Relaxed surfaces of Hf3AlGe5 (Amm2)

Miller indices refer to the conventional cell with roughly a = 3.8 Å, b = 3.8 Å, c = 44.6 Å. A slab's termination, or an adsorbate's site, needn't be the most stable one. Unless it was free, the lattice is the bulk crystal's, which may come from another functional.

A (001) slab (2 Al, 10 Ge and 6 Hf atoms), relaxed in r2SCAN with the first 10 atoms held:
18
Lattice="3.7564 0 0 0 3.7881 0 0 0 35.4851" pbc="T T F"
Ge 1.878 0 6.325
Hf 0 1.894 6.79
Al 0 0 8.993
Ge 1.878 1.894 9.011
Hf 1.878 0 11.225
Ge 0 1.894 11.73
Ge 1.878 1.894 13.579
Hf 0 0 14.298
Ge 1.878 0 16.452
Ge 0 1.894 16.456
Hf 1.878 1.894 18.606
Ge 0 0 19.354
Ge 1.878 0 21.211
Hf 0 1.894 21.692
Al 0 0 23.919
Ge 1.878 1.894 23.922
Hf 1.878 0 26.132
Ge 0 1.894 26.595

A (001) slab with O added as an adsorbate (8 Al, 40 Ge, 24 Hf and 1 O atoms), relaxed in r2SCAN with the first 40 atoms held:
73
Lattice="0 7.5762 0 -7.5128 -3.7881 0 0 0 35.4851" pbc="T T F"
Ge -3.756 -1.894 6.367
Ge -3.756 1.894 6.367
Ge 0 1.894 6.367
Ge 0 5.682 6.367
Hf -5.635 0 6.83
Hf -1.878 0 6.83
Hf -5.635 3.788 6.83
Hf -1.878 3.788 6.83
Ge -5.635 -1.894 9.043
Al -3.756 0 9.043
Al 0 0 9.043
Ge -5.635 1.894 9.043
Ge -1.878 1.894 9.043
Al -3.756 3.788 9.043
Al 0 3.788 9.043
Ge -1.878 5.682 9.043
Hf -3.756 -1.894 11.27
Hf -3.756 1.894 11.27
Hf 0 1.894 11.27
Hf 0 5.682 11.27
Ge -5.635 0 11.767
Ge -1.878 0 11.767
Ge -5.635 3.788 11.767
Ge -1.878 3.788 11.767
Ge -3.756 0 13.621
Ge 0 0 13.621
Ge -3.756 3.788 13.621
Ge 0 3.788 13.621
Hf -5.635 -1.894 14.374
Hf -5.635 1.894 14.374
Hf -1.878 1.894 14.374
Hf -1.878 5.682 14.374
Ge -3.756 -1.894 16.529
Ge -5.635 0 16.533
Ge -1.878 0 16.533
Ge -3.756 1.894 16.529
Ge 0 1.894 16.529
Ge -5.635 3.788 16.533
Ge -1.878 3.788 16.533
Ge 0 5.682 16.529
Hf -7.512 -3.788 18.684
Hf -3.752 0 18.679
Hf -3.757 3.788 18.679
Hf -0.001 3.788 18.679
Ge -5.634 -1.891 19.404
Ge -5.634 1.891 19.404
Ge -1.879 1.895 19.407
Ge -1.879 5.682 19.407
Ge -3.754 1.895 21.258
Ge -0.002 1.896 21.254
Ge -3.754 5.682 21.258
Ge -0.002 5.68 21.254
Hf -5.64 0 21.741
Hf -5.638 3.788 21.745
Hf -1.881 0 21.754
Hf -1.871 3.788 21.767
Ge -5.647 -1.864 23.947
Ge -5.647 1.864 23.947
Al -3.759 0 23.991
Ge -1.882 1.881 24.007
Al -7.499 3.788 23.963
Al -3.77 3.788 23.966
Al -0.019 3.788 24.034
Ge -1.882 5.695 24.007
Hf -0.01 1.762 26.243
Hf -3.729 1.899 26.169
Hf -3.729 5.677 26.169
Hf -0.01 5.814 26.243
Ge -5.473 3.788 26.388
Ge -5.69 0 26.598
Ge -1.814 3.788 26.733
Ge -2.268 0 27.307
O -0.428 0 27.471

A (001) slab with O added as an adsorbate (8 Al, 40 Ge, 24 Hf and 1 O atoms), relaxed in r2SCAN with the first 40 atoms held:
73
Lattice="0 7.5762 0 -7.5128 -3.7881 0 0 0 35.4851" pbc="T T F"
Ge -3.756 -1.894 6.367
Ge -3.756 1.894 6.367
Ge 0 1.894 6.367
Ge 0 5.682 6.367
Hf -5.635 0 6.83
Hf -1.878 0 6.83
Hf -5.635 3.788 6.83
Hf -1.878 3.788 6.83
Ge -5.635 -1.894 9.043
Al -3.756 0 9.043
Al 0 0 9.043
Ge -5.635 1.894 9.043
Ge -1.878 1.894 9.043
Al -3.756 3.788 9.043
Al 0 3.788 9.043
Ge -1.878 5.682 9.043
Hf -3.756 -1.894 11.27
Hf -3.756 1.894 11.27
Hf 0 1.894 11.27
Hf 0 5.682 11.27
Ge -5.635 0 11.767
Ge -1.878 0 11.767
Ge -5.635 3.788 11.767
Ge -1.878 3.788 11.767
Ge -3.756 0 13.621
Ge 0 0 13.621
Ge -3.756 3.788 13.621
Ge 0 3.788 13.621
Hf -5.635 -1.894 14.374
Hf -5.635 1.894 14.374
Hf -1.878 1.894 14.374
Hf -1.878 5.682 14.374
Ge -3.756 -1.894 16.529
Ge -5.635 0 16.533
Ge -1.878 0 16.533
Ge -3.756 1.894 16.529
Ge 0 1.894 16.529
Ge -5.635 3.788 16.533
Ge -1.878 3.788 16.533
Ge 0 5.682 16.529
Hf -7.511 -0.002 18.682
Hf -3.758 -0.002 18.682
Hf -7.511 3.787 18.68
Hf -3.758 3.787 18.68
Ge -5.635 -1.897 19.398
Ge -5.635 1.896 19.406
Ge -1.881 1.894 19.403
Ge -1.875 5.682 19.403
Ge -3.754 -1.893 21.236
Ge -0.003 1.895 21.236
Ge -7.51 1.892 21.267
Ge -3.759 1.892 21.267
Hf -1.873 0.002 21.745
Hf -1.883 3.79 21.745
Hf -5.635 -0.013 21.766
Hf -5.635 3.793 21.754
Ge -5.635 -1.914 23.966
Al -3.733 -0.013 23.971
Al -0.002 0.002 24.002
Ge -5.635 1.876 23.98
Ge -1.873 1.892 23.959
Al -3.755 3.79 24.002
Al -0.024 3.775 23.971
Ge -1.884 5.68 23.959
Hf -7.451 -1.878 26.244
Hf -3.818 -1.878 26.243
Hf -3.644 1.891 26.161
Hf -0.113 5.679 26.161
Ge -5.635 0.168 26.347
Ge -1.866 0.003 26.751
Ge -5.635 3.527 26.839
Ge -1.89 3.791 26.751
O -5.635 -2.296 27.409

A (001) slab (8 Al, 40 Ge and 24 Hf atoms), relaxed in r2SCAN with the first 40 atoms held:
72
Lattice="0 7.5762 0 -7.5128 -3.7881 0 0 0 35.4851" pbc="T T F"
Ge -3.756 -1.894 6.367
Ge -3.756 1.894 6.367
Ge 0 1.894 6.367
Ge 0 5.682 6.367
Hf -5.635 0 6.83
Hf -1.878 0 6.83
Hf -5.635 3.788 6.83
Hf -1.878 3.788 6.83
Ge -5.635 -1.894 9.043
Al -3.756 0 9.043
Al 0 0 9.043
Ge -5.635 1.894 9.043
Ge -1.878 1.894 9.043
Al -3.756 3.788 9.043
Al 0 3.788 9.043
Ge -1.878 5.682 9.043
Hf -3.756 -1.894 11.27
Hf -3.756 1.894 11.27
Hf 0 1.894 11.27
Hf 0 5.682 11.27
Ge -5.635 0 11.767
Ge -1.878 0 11.767
Ge -5.635 3.788 11.767
Ge -1.878 3.788 11.767
Ge -3.756 0 13.621
Ge 0 0 13.621
Ge -3.756 3.788 13.621
Ge 0 3.788 13.621
Hf -5.635 -1.894 14.374
Hf -5.635 1.894 14.374
Hf -1.878 1.894 14.374
Hf -1.878 5.682 14.374
Ge -3.756 -1.894 16.529
Ge -5.635 0 16.533
Ge -1.878 0 16.533
Ge -3.756 1.894 16.529
Ge 0 1.894 16.529
Ge -5.635 3.788 16.533
Ge -1.878 3.788 16.533
Ge 0 5.682 16.529
Hf -3.756 0 18.68
Hf 0 0 18.68
Hf -3.756 3.788 18.68
Hf 0 3.788 18.68
Ge -5.634 -1.894 19.404
Ge -5.634 1.894 19.404
Ge -1.878 1.894 19.404
Ge -1.878 5.682 19.404
Ge -3.756 -1.894 21.254
Ge -3.756 1.894 21.254
Ge 0 1.894 21.254
Ge 0 5.682 21.254
Hf -5.634 0 21.749
Hf -1.878 0 21.749
Hf -5.635 3.788 21.749
Hf -1.878 3.788 21.749
Ge -5.635 -1.894 23.968
Al -3.757 0 23.982
Al -0.001 0 23.982
Ge -5.635 1.894 23.968
Ge -1.879 1.894 23.968
Al -3.757 3.788 23.982
Al -0.001 3.788 23.982
Ge -1.879 5.682 23.968
Hf -3.757 -1.894 26.183
Hf -3.757 1.894 26.183
Hf -0.001 1.894 26.183
Hf -0.001 5.682 26.183
Ge -5.635 0 26.646
Ge -1.879 0 26.646
Ge -5.635 3.788 26.645
Ge -1.879 3.788 26.646
